Relaxed surfaces of Ca2Sb (I4/mmm)

Miller indices refer to the conventional cell with roughly a = 4.8 Å, c = 16.8 Å. A slab's termination, or an adsorbate's site, needn't be the most stable one. Unless it was free, the lattice is the bulk crystal's, which may come from another functional.

A (001) slab with Ca6 beyond the crystal's formula (10 Ca and 2 Sb atoms), relaxed in r2SCAN+rVV10:
12
Lattice="4.7404 0 0 0 4.7404 0 0 0 31.6648" pbc="T T F"
Ca 0 0 6.488
Ca 2.37 2.37 8.494
Ca 0 0 10.48
Ca 2.37 2.37 12.831
Sb 0 0 13.592
Ca 2.37 0 15.832
Ca 0 2.37 15.832
Sb 0 0 18.072
Ca 2.37 2.37 18.834
Ca 0 0 21.184
Ca 2.37 2.37 23.171
Ca 0 0 25.177

A (001) slab with Ca10 beyond the crystal's formula (18 Ca and 4 Sb atoms), relaxed in r2SCAN+rVV10:
22
Lattice="4.7404 0 0 0 9.4808 0 0 0 34.155" pbc="T T F"
Ca 0 0.004 9.485
Ca 2.37 2.876 9.927
Ca 2.37 6.613 9.932
Ca 2.37 0.006 12.653
Ca 0 2.372 12.876
Ca 0 7.116 12.877
Ca 2.37 4.741 13.136
Sb 0 0.009 15.099
Sb 0 4.737 15.198
Ca 2.37 7.206 15.833
Ca 2.37 2.284 15.854
Ca 0 0.087 18.301
Ca 0 4.645 18.322
Sb 2.37 7.114 18.957
Sb 2.37 2.361 19.056
Ca 0 7.11 21.019
Ca 2.37 4.735 21.278
Ca 2.37 9.479 21.279
Ca 0 2.364 21.502
Ca 0 5.238 24.223
Ca 0 8.975 24.228
Ca 2.37 2.366 24.67

A (001) slab with Ca10 beyond the crystal's formula (18 Ca and 4 Sb atoms, net moment 1.7 μB), relaxed in r2SCAN+rVV10:
22
Lattice="4.7404 0 0 0 9.4808 0 0 0 34.155" pbc="T T F"
Ca 0 0.059 9.549
Ca 2.37 2.931 9.908
Ca 2.37 6.675 9.873
Ca 2.37 0.02 12.686
Ca 0 7.109 12.835
Ca 0 2.384 12.852
Ca 2.37 4.744 13.124
Sb 0 0.007 15.099
Sb 0 4.748 15.193
Ca 2.37 7.2 15.837
Ca 2.37 2.296 15.862
Ca 0 0.074 18.293
Ca 0 4.651 18.318
Sb 2.37 7.103 18.962
Sb 2.37 2.363 19.056
Ca 0 7.107 21.031
Ca 2.37 4.742 21.32
Ca 2.37 9.467 21.303
Ca 0 2.35 21.469
Ca 0 8.92 24.247
Ca 0 5.176 24.282
Ca 2.37 2.311 24.606

A (001) slab with Ca8 beyond the crystal's formula (20 Ca and 6 Sb atoms), relaxed in r2SCAN+rVV10:
26
Lattice="4.7404 0 0 0 9.4808 0 0 0 34.155" pbc="T T F"
Ca 0 4.757 7.636
Ca 0 9.479 8.81
Ca 2.37 2.75 9.917
Ca 2.37 6.738 9.929
Sb 0 4.741 10.804
Ca 2.37 0.004 12.687
Ca 0 2.36 12.925
Ca 0 7.119 12.928
Ca 2.37 4.734 13.045
Sb 0 0.006 15.102
Sb 0 4.73 15.207
Ca 2.37 7.153 15.828
Ca 2.37 2.329 15.855
Ca 0 0.041 18.3
Ca 0 4.698 18.327
Sb 2.37 7.121 18.948
Sb 2.37 2.364 19.053
Ca 0 7.117 21.11
Ca 2.37 0.01 21.23
Ca 2.37 4.732 21.227
Ca 0 2.367 21.468
Sb 2.37 7.11 23.351
Ca 0 5.113 24.226
Ca 0 9.101 24.239
Ca 2.37 2.372 25.345
Ca 2.37 7.094 26.519

A (001) slab with Ca8 beyond the crystal's formula (20 Ca and 6 Sb atoms), relaxed in r2SCAN+rVV10:
26
Lattice="4.7404 0 0 0 9.4808 0 0 0 34.155" pbc="T T F"
Ca 0 4.758 7.64
Ca 0 9.479 8.903
Ca 2.37 2.765 9.923
Ca 2.37 6.723 9.935
Sb 0 4.741 10.806
Ca 2.37 0.004 12.685
Ca 0 2.359 12.927
Ca 0 7.122 12.928
Ca 2.37 4.735 13.051
Sb 0 0.006 15.103
Sb 0 4.731 15.207
Ca 2.37 7.159 15.826
Ca 2.37 2.325 15.855
Ca 0 0.045 18.3
Ca 0 4.692 18.329
Sb 2.37 7.12 18.948
Sb 2.37 2.364 19.052
Ca 0 7.116 21.104
Ca 2.37 0.011 21.228
Ca 2.37 4.729 21.227
Ca 0 2.366 21.47
Sb 2.37 7.11 23.349
Ca 0 5.128 24.22
Ca 0 9.086 24.232
Ca 2.37 2.372 25.252
Ca 2.37 7.093 26.515

A (001) slab with Ca8 beyond the crystal's formula (20 Ca and 6 Sb atoms, net moment 2.2 μB), relaxed in r2SCAN+rVV10:
26
Lattice="4.7404 0 0 0 9.4808 0 0 0 34.155" pbc="T T F"
Ca 0 4.812 7.629
Ca 0 0.027 9.113
Ca 2.37 2.794 9.876
Ca 2.37 6.732 9.93
Sb 0 4.77 10.798
Ca 2.37 0.004 12.692
Ca 0 2.361 12.899
Ca 0 7.121 12.94
Ca 2.37 4.737 13.042
Sb 0 0.013 15.107
Sb 0 4.727 15.205
Ca 2.37 7.159 15.829
Ca 2.37 2.33 15.851
Ca 0 0.041 18.304
Ca 0 4.692 18.326
Sb 2.37 7.124 18.95
Sb 2.37 2.357 19.048
Ca 0 7.114 21.114
Ca 2.37 4.73 21.215
Ca 2.37 0.009 21.256
Ca 0 2.366 21.463
Sb 2.37 7.081 23.357
Ca 0 5.119 24.225
Ca 0 9.057 24.279
Ca 2.37 2.343 25.042
Ca 2.37 7.039 26.526

A (001) slab (8 Ca and 4 Sb atoms), relaxed in r2SCAN+rVV10:
12
Lattice="4.7404 0 0 0 4.7404 0 0 0 29.1746" pbc="T T F"
Ca 0 0 7.611
Sb 2.37 2.37 8.111
Ca 2.37 0 10.412
Ca 0 2.37 10.412
Sb 2.37 2.37 12.683
Ca 0 0 13.341
Ca 2.37 2.37 15.834
Sb 0 0 16.492
Ca 2.37 0 18.763
Ca 0 2.37 18.763
Sb 0 0 21.064
Ca 2.37 2.37 21.563

A (001) slab (12 Ca and 6 Sb atoms, net moment 1.8 μB), relaxed in r2SCAN+rVV10:
18
Lattice="4.7404 0 0 0 9.4808 0 0 0 27.1507" pbc="T T F"
Sb 0 0 7.638
Ca 2.37 1.928 8.155
Ca 2.37 7.553 8.155
Ca 0 4.74 10.646
Ca 0 0 10.728
Sb 2.37 2.394 11.304
Sb 2.37 7.086 11.304
Ca 2.37 0 13.575
Ca 0 2.4 13.575
Ca 2.37 4.74 13.575
Ca 0 7.081 13.575
Sb 2.37 2.394 15.847
Sb 2.37 7.086 15.847
Ca 0 0 16.422
Ca 0 4.74 16.505
Ca 2.37 1.928 18.996
Ca 2.37 7.553 18.996
Sb 0 0 19.513

A (110) slab (20 Ca and 10 Sb atoms), relaxed in r2SCAN+rVV10:
30
Lattice="6.7039 0 0 -3.352 8.3224 0 0 0 31.7799" pbc="T T F"
Ca 4.415 0 7.607
Sb 3.409 2.337 9.29
Sb 0.057 5.985 9.29
Ca 0.021 2.911 9.378
Ca 3.373 5.411 9.378
Ca 1.73 0 10.611
Ca 5.029 0 10.921
Sb 0.049 2.236 12.541
Sb 3.401 6.087 12.541
Ca 3.377 2.905 12.559
Ca 0.025 5.418 12.559
Ca 1.736 0 14.162
Ca 5.085 0 14.238
Sb 3.407 2.263 15.89
Ca 0.076 2.905 15.89
Ca 3.428 5.417 15.89
Sb 0.055 6.06 15.89
Ca 5.085 0 17.542
Ca 1.736 0 17.618
Sb 0.049 2.236 19.239
Ca 3.377 2.905 19.221
Ca 0.025 5.418 19.221
Sb 3.401 6.087 19.239
Ca 5.029 0 20.859
Ca 1.73 0 21.169
Ca 0.021 2.911 22.402
Ca 3.373 5.411 22.402
Sb 3.409 2.337 22.49
Sb 0.057 5.985 22.49
Ca 4.415 0 24.173

A (101) slab (24 Ca and 12 Sb atoms), relaxed in r2SCAN+rVV10:
36
Lattice="4.7404 0 0 0 17.3067 0 0 0 28.6973" pbc="T T F"
Ca 2.37 17.088 7.262
Ca 0 2.718 8.648
Ca 2.37 11.575 8.858
Sb 0 5.673 9.322
Sb 2.37 14.512 9.271
Ca 2.37 7.707 9.393
Ca 0 16.545 9.725
Sb 0 10.131 10.222
Sb 2.37 1.447 10.358
Ca 2.37 4.533 11.29
Ca 0 13.242 11.379
Ca 0 7.341 11.949
Ca 2.37 16.014 12.091
Ca 2.37 10.107 12.818
Ca 0 1.479 12.879
Sb 0 4.52 13.757
Sb 2.37 13.15 13.787
Ca 2.37 6.698 14.303
Ca 0 15.366 14.395
Sb 2.37 0.238 14.94
Sb 0 8.914 14.911
Ca 2.37 3.279 15.819
Ca 0 11.958 15.879
Ca 0 6.05 16.607
Ca 2.37 14.723 16.748
Ca 2.37 8.823 17.318
Ca 0 0.225 17.407
Sb 0 3.311 18.34
Sb 2.37 11.933 18.475
Ca 2.37 5.52 18.972
Ca 0 14.358 19.304
Sb 0 7.552 19.427
Sb 2.37 16.391 19.376
Ca 0 10.49 19.839
Ca 2.37 2.04 20.049
Ca 0 4.977 21.436

A (213) slab (48 Ca and 24 Sb atoms), relaxed in r2SCAN+rVV10:
72
Lattice="10.5999 0 0 -2.12 17.8185 0 0 0 26.902" pbc="T T F"
Ca -0.234 17.619 7.394
Ca 2.357 14.427 7.881
Ca 3.424 5.331 8.093
Ca 3.144 17.782 8.329
Sb 6.228 6.542 8.415
Ca 3.963 8.918 8.424
Sb 5.271 15.442 8.467
Sb 3.294 2.438 8.725
Sb 2.38 11.538 8.78
Ca 8.646 0.365 9.214
Ca 7.383 9.262 9.401
Ca 6.345 3.617 9.69
Ca 9.399 6.214 9.741
Ca 5.268 12.589 9.7
Ca 8.358 15.168 9.716
Ca 0.12 9.814 10.036
Sb 2.002 7.159 10.208
Sb 0.979 16.12 10.248
Ca 1.058 0.888 10.511
Sb 8.432 12.14 10.614
Sb 9.499 3.285 10.748
Ca 4.245 1.124 11.419
Ca 1.076 13.169 11.416
Ca 2.07 4.225 11.513
Ca 5.276 6.979 11.536
Ca 3.158 10.111 11.483
Ca 4.258 15.882 11.51
Sb 8.466 7.943 12.223
Sb 7.436 16.883 12.296
Ca 7.466 1.486 12.386
Ca 6.378 10.446 12.458
Sb 5.293 4.008 12.713
Sb 4.24 12.934 12.76
Ca -1.008 10.773 13.292
Ca 1.037 7.72 13.404
Ca 7.438 13.892 13.439
Ca 8.503 4.973 13.498
Ca -0.018 16.619 13.463
Ca -0.052 1.919 13.61
Sb 3.18 17.577 14.142
Sb 4.246 8.685 14.189
Ca 3.162 2.247 14.444
Ca 2.074 11.207 14.516
Sb -0.016 13.628 14.606
Sb 1.073 4.75 14.679
Ca 6.382 2.582 15.419
Ca 4.264 5.714 15.366
Ca 7.47 8.468 15.389
Ca 3.162 14.629 15.392
Ca 5.295 11.568 15.483
Ca 6.344 17.342 15.486
Sb 0.041 9.408 16.154
Sb 1.108 0.553 16.288
Ca 8.481 11.805 16.391
Sb 7.538 5.533 16.694
Sb 6.441 14.391 16.654
Ca 9.42 2.879 16.866
Ca 4.272 0.104 17.202
Ca 0.141 6.478 17.161
Ca 3.195 9.075 17.212
Ca -0.938 15.343 17.186
Ca 2.157 3.431 17.501
Ca 0.894 12.328 17.688
Sb 7.16 1.154 18.122
Sb 6.246 10.255 18.177
Sb 2.149 15.069 18.435
Ca 5.577 3.775 18.478
Sb 3.312 6.15 18.487
Ca 4.276 12.729 18.573
Ca 6.116 7.362 18.809
Ca 5.063 16.085 19.021
Ca 7.654 12.892 19.508

A (112) slab (20 Ca and 10 Sb atoms), relaxed in r2SCAN+rVV10:
30
Lattice="6.7039 0 0 0 8.9721 0 0 0 28.8798" pbc="T T F"
Sb 0 0.751 7.659
Ca 3.352 1.429 7.948
Ca 1.683 7.134 8.104
Ca 5.021 7.134 8.104
Ca 0 3.586 8.875
Sb 3.352 4.395 8.896
Sb 3.352 8.526 10.606
Ca 0 0.177 10.877
Ca 1.691 5.828 11.296
Ca 5.013 5.828 11.296
Ca 3.352 2.504 11.828
Sb 0 3.113 12.077
Sb 0 7.305 13.702
Ca 3.352 7.916 13.965
Ca 1.676 4.589 14.44
Ca 5.028 4.589 14.44
Ca 0 1.262 14.915
Sb 3.352 1.873 15.178
Sb 3.352 6.065 16.803
Ca 0 6.674 17.052
Ca 1.661 3.35 17.584
Ca 5.043 3.35 17.584
Ca 3.352 0.029 18.003
Sb 0 0.653 18.274
Sb 0 4.783 19.984
Ca 3.352 5.592 20.005
Ca 1.669 2.045 20.776
Ca 5.035 2.045 20.776
Ca 0 7.749 20.932
Sb 3.352 8.427 21.22

A (101) slab (12 Ca and 6 Sb atoms), relaxed in r2SCAN+rVV10 with the first 6 atoms held:
18
Lattice="4.7404 0 0 -2.3702 8.6533 0 0 0 27.8986" pbc="T T F"
Ca 0 7.355 12.069
Ca 0 1.506 12.868
Sb 0 4.535 13.73
Ca 2.37 6.706 14.349
Sb 2.37 0.223 14.967
Ca 2.37 3.252 15.829
Ca 0 8.424 7.249
Ca 0 2.749 8.644
Sb 0 5.808 9.242
Ca 2.37 7.874 9.699
Sb 2.37 1.487 10.351
Ca 2.37 4.569 11.29
Ca 0 6.01 16.688
Ca 0 0.139 17.369
Sb 0 3.265 18.435
Ca 2.37 5.588 19.229
Sb 0 7.602 19.362
Ca 2.37 1.835 19.839

A (312) slab (28 Ca and 14 Sb atoms), relaxed in r2SCAN+rVV10:
42
Lattice="8.9721 0 0 3.9629 14.1288 0 0 0 24.5469" pbc="T T F"
Ca 8.845 0.382 7.583
Sb 9.803 3.42 7.654
Ca 5.85 7.476 7.677
Ca 7.926 10.932 7.977
Sb 10.758 12.037 8.253
Ca 3.5 4.532 8.436
Ca 4.389 10.434 8.959
Ca 7.175 3.339 9.106
Ca 9.25 6.265 9.242
Sb 6.1 13.178 9.185
Sb 3.159 7.46 9.673
Ca 5.015 0.085 9.762
Sb 7.333 8.856 10.342
Ca 1.434 2.086 10.566
Ca 12.302 13.109 10.745
Ca 5.853 6.028 10.8
Ca 10.255 10.02 10.985
Sb 4.427 3.099 11.105
Sb 8.544 4.626 11.894
Ca 6.639 11.821 12.02
Ca 7.094 1.72 12.273
Ca 4.589 8.784 12.273
Ca 2.539 5.748 12.527
Sb 9.606 12.942 12.653
Sb 0.788 0.341 13.442
Ca 7.895 7.548 13.562
Ca 3.325 11.54 13.746
Ca 5.848 4.459 13.802
Ca 3.781 1.353 13.981
Sb 10.817 8.713 14.204
Ca 9.172 3.354 14.785
Sb 6.019 10.108 14.874
Ca 8.9 11.303 15.305
Ca 7.012 0.1 15.441
Sb 3.078 4.39 15.362
Ca 4.789 7.134 15.588
Ca 5.678 13.036 16.111
Sb 7.392 5.532 16.294
Ca 10.224 6.636 16.57
Sb 4.384 0.02 16.893
Ca 3.328 10.092 16.87
Ca 5.342 3.057 16.964

A (111) slab (28 Ca and 14 Sb atoms), relaxed in r2SCAN+rVV10:
42
Lattice="6.7039 0 0 -3.352 16.9789 0 0 0 26.521" pbc="T T F"
Ca 2.224 0.283 7.613
Sb 3.316 10.952 8.129
Ca -0.018 11.629 8.305
Ca 3.357 13.97 8.785
Sb -0.051 14.652 8.796
Ca 5.013 8.467 8.939
Ca 1.648 8.496 9.115
Sb 3.302 2.261 9.697
Ca -0.003 2.855 9.882
Sb -0.027 5.951 10.327
Ca 3.3 5.234 10.464
Ca 1.659 16.696 10.468
Ca -1.654 16.613 10.87
Sb -0.032 10.326 11.252
Ca 3.32 11.005 11.387
Ca -0.02 13.462 11.883
Sb 3.32 14.129 12.027
Ca 4.988 7.836 12.339
Ca 1.605 7.803 12.537
Sb -0.037 1.539 12.834
Ca 3.333 2.16 13.005
Ca -0.019 4.675 13.516
Sb 3.315 5.296 13.687
Ca 1.605 16.012 13.984
Ca -1.716 15.978 14.182
Sb 3.32 9.685 14.494
Ca -0.02 10.352 14.638
Ca 3.32 12.809 15.134
Sb -0.032 13.488 15.269
Ca 5.05 7.201 15.651
Ca -0.051 1.601 16.057
Ca 1.659 7.118 16.053
Sb 3.325 0.884 16.194
Ca 3.349 3.98 16.639
Sb -0.05 4.574 16.824
Ca 1.648 15.318 17.406
Ca -1.691 15.347 17.582
Sb -0.051 9.162 17.725
Ca 3.357 9.844 17.736
Ca -0.018 12.185 18.216
Sb 3.316 12.862 18.392
Ca -1.128 6.552 18.908

A (215) slab (24 Ca and 12 Sb atoms), relaxed in r2SCAN+rVV10 with the first 15 atoms held:
36
Lattice="10.5999 0 0 -5.2999 9.8667 0 0 0 26.1925" pbc="T T F"
Ca -3.18 9.685 11.086
Ca 3.18 3.416 11.308
Ca 4.24 7.015 11.53
Sb 5.3 0.943 11.626
Ca 6.36 3.986 12.202
Sb -3.18 7.028 12.778
Ca 8.48 0.957 12.874
Ca -1.06 4.555 13.096
Ca 0 8.153 13.318
Sb 1.06 2.082 13.415
Ca 2.12 5.124 13.99
Sb 3.18 8.167 14.566
Ca 4.24 2.095 14.663
Ca 5.3 5.694 14.884
Ca -4.24 9.292 15.106
Ca 0.776 0.998 7.67
Ca 5.568 7.373 8.044
Sb -2.224 8.672 8.127
Ca 4.168 1.749 8.534
Ca 7.549 2.28 9.128
Sb 5.403 4.674 9.271
Ca 0.905 8.641 9.497
Sb 4.158 9.6 9.808
Ca -2.108 5.986 9.891
Ca 0.062 2.926 10.402
Sb 1.021 5.947 11.078
Sb 7.454 3.269 15.109
Ca -2.255 6.416 16.006
Ca -0.039 3.15 16.268
Sb -0.826 9.315 16.413
Ca 7.568 0.609 16.6
Ca 1.196 6.888 16.71
Sb 3.058 4.366 17.003
Ca 4.815 7.366 17.77
Sb -0.18 0.56 17.949
Ca 2.74 1.411 18.128

A (323) slab (64 Ca and 32 Sb atoms), relaxed in r2SCAN+rVV10:
96
Lattice="13.0531 0 0 0.2831 22.3983 0 0 0 25.2546" pbc="T T F"
Ca 11.258 0.95 7.39
Ca 1.341 16.999 7.728
Ca 1.517 20.961 7.768
Ca 1.086 5.873 7.865
Ca 1.202 9.859 8.116
Sb 3.944 4.537 8.214
Sb 4.25 15.705 8.181
Sb 12.144 3.665 8.414
Sb 12.427 14.876 8.379
Ca 4.134 18.887 8.609
Ca 3.893 7.728 8.669
Ca 5.963 1.995 9.015
Ca 1.938 2.282 9.01
Ca 6.112 13.053 9.089
Ca 2.149 13.522 9.069
Ca 6.606 5.621 9.328
Sb 8.964 0.464 9.379
Sb 8.985 11.631 9.411
Ca 6.793 16.838 9.429
Sb 4.261 22.039 9.501
Sb 4.043 10.807 9.618
Ca 9.628 14.787 9.721
Ca 9.343 3.633 9.827
Ca 11.425 20.331 10.196
Ca 11.134 9.133 10.276
Ca 7.086 9.404 10.323
Ca 11.884 12.57 10.292
Ca 7.314 20.607 10.273
Sb 1.429 18.774 10.486
Sb 1.211 7.553 10.622
Ca 11.764 1.552 10.725
Sb 9.431 17.986 10.797
Sb 9.247 6.741 10.891
Ca 12.583 16.323 11.226
Ca 1.581 21.847 11.267
Ca 3.438 5.017 11.403
Ca 12.325 5.198 11.378
Ca 3.654 16.208 11.371
Ca 1.39 10.696 11.525
Sb 6.489 3.427 11.815
Sb 6.683 14.672 11.762
Ca 4.14 19.865 11.986
Ca 3.927 8.632 12.093
Sb 1.449 2.642 12.181
Sb 1.663 13.831 12.195
Ca 8.631 0.953 12.629
Ca 4.422 1.054 12.625
Ca 6.566 6.574 12.614
Ca 8.785 12.159 12.558
Ca 6.77 17.831 12.64
Ca 4.551 12.246 12.697
Sb 11.674 10.574 13.059
Sb 11.887 21.763 13.073
Ca 9.409 15.773 13.162
Ca 9.196 4.54 13.268
Sb 6.847 20.978 13.439
Sb 6.653 9.733 13.493
Ca 11.946 13.709 13.73
Ca 9.682 8.197 13.883
Ca 1.011 19.207 13.876
Ca 9.898 19.388 13.851
Ca 11.755 2.558 13.988
Ca 0.753 8.082 14.028
Sb 4.089 17.664 14.363
Ca 1.289 0.455 14.529
Sb 3.905 6.419 14.457
Sb 12.126 16.852 14.633
Sb 11.907 5.631 14.769
Ca 6.25 15.001 14.931
Ca 6.023 3.798 14.982
Ca 1.452 11.835 14.963
Ca 2.202 15.272 14.978
Ca 1.911 4.074 15.059
Ca 3.993 20.772 15.428
Ca 3.708 9.617 15.533
Sb 9.293 13.598 15.637
Sb 9.075 2.366 15.753
Ca 6.543 7.567 15.825
Sb 4.351 12.774 15.844
Sb 4.089 1.543 15.875
Ca 6.731 18.784 15.927
Ca 7.09 0.011 16.239
Ca 11.187 10.882 16.186
Ca 7.224 11.352 16.166
Ca 11.398 22.122 16.245
Ca 9.202 5.518 16.646
Ca 9.443 16.677 16.585
Sb 1.192 20.74 16.841
Sb 0.91 9.528 16.875
Sb 9.392 19.868 17.04
Sb 9.086 8.7 17.073
Ca 12.134 14.546 17.138
Ca 12.251 18.532 17.389
Ca 11.819 3.444 17.486
Ca 11.995 7.406 17.527
Ca 1.795 1.057 17.865

A (314) slab (32 Ca and 16 Sb atoms), relaxed in r2SCAN+rVV10 with the first 23 atoms held:
48
Lattice="8.9721 0 0 2.5046 14.7798 0 0 0 27.4298" pbc="T T F"
Ca 5.015 2.191 11.458
Ca 8.346 3.907 11.741
Sb 6.878 9.477 11.681
Ca 9.598 11.297 11.741
Sb 3.346 13.117 11.801
Ca 2.705 5.623 12.024
Ca 6.267 12.622 12.868
Sb 5.626 5.128 13.092
Ca 8.346 6.948 13.151
Sb 2.094 8.768 13.211
Ca 9.598 14.338 13.151
Ca 1.453 1.274 13.434
Ca 5.015 8.273 14.278
Sb 4.374 0.779 14.502
Ca 7.094 2.599 14.562
Sb 0.841 4.419 14.621
Ca 8.346 9.989 14.562
Ca 2.705 11.705 14.845
Ca 3.763 3.924 15.689
Sb 5.626 11.21 15.912
Sb 8.561 0.07 16.032
Ca 7.094 5.64 15.972
Ca 8.346 13.03 15.972
Ca 0.449 1.981 7.274
Ca 3.978 4.039 8.141
Ca 10.598 12.548 8.723
Ca 9.675 5.151 8.754
Sb 6.941 3.502 8.88
Sb 3.298 6.941 9.126
Ca 5.162 14.421 9.558
Ca 9.682 8.415 10.111
Ca 6.166 6.509 10.237
Ca 8.222 0.871 10.266
Sb 2.069 2.659 10.382
Sb 8.109 13.863 10.372
Ca 3.905 9.829 10.726
Ca 1.395 7.377 16.184
Ca 5.04 14.471 16.889
Sb 9.835 10.465 17.255
Ca 9.308 3.027 17.448
Sb 4.402 6.93 17.424
Ca 5.84 1.27 17.506
Ca 7.286 8.733 17.662
Ca 3.669 9.913 17.933
Sb 3.266 2.59 18.654
Sb 8.556 5.992 18.723
Ca 5.869 4.53 18.91
Ca 2.399 5.457 19.364
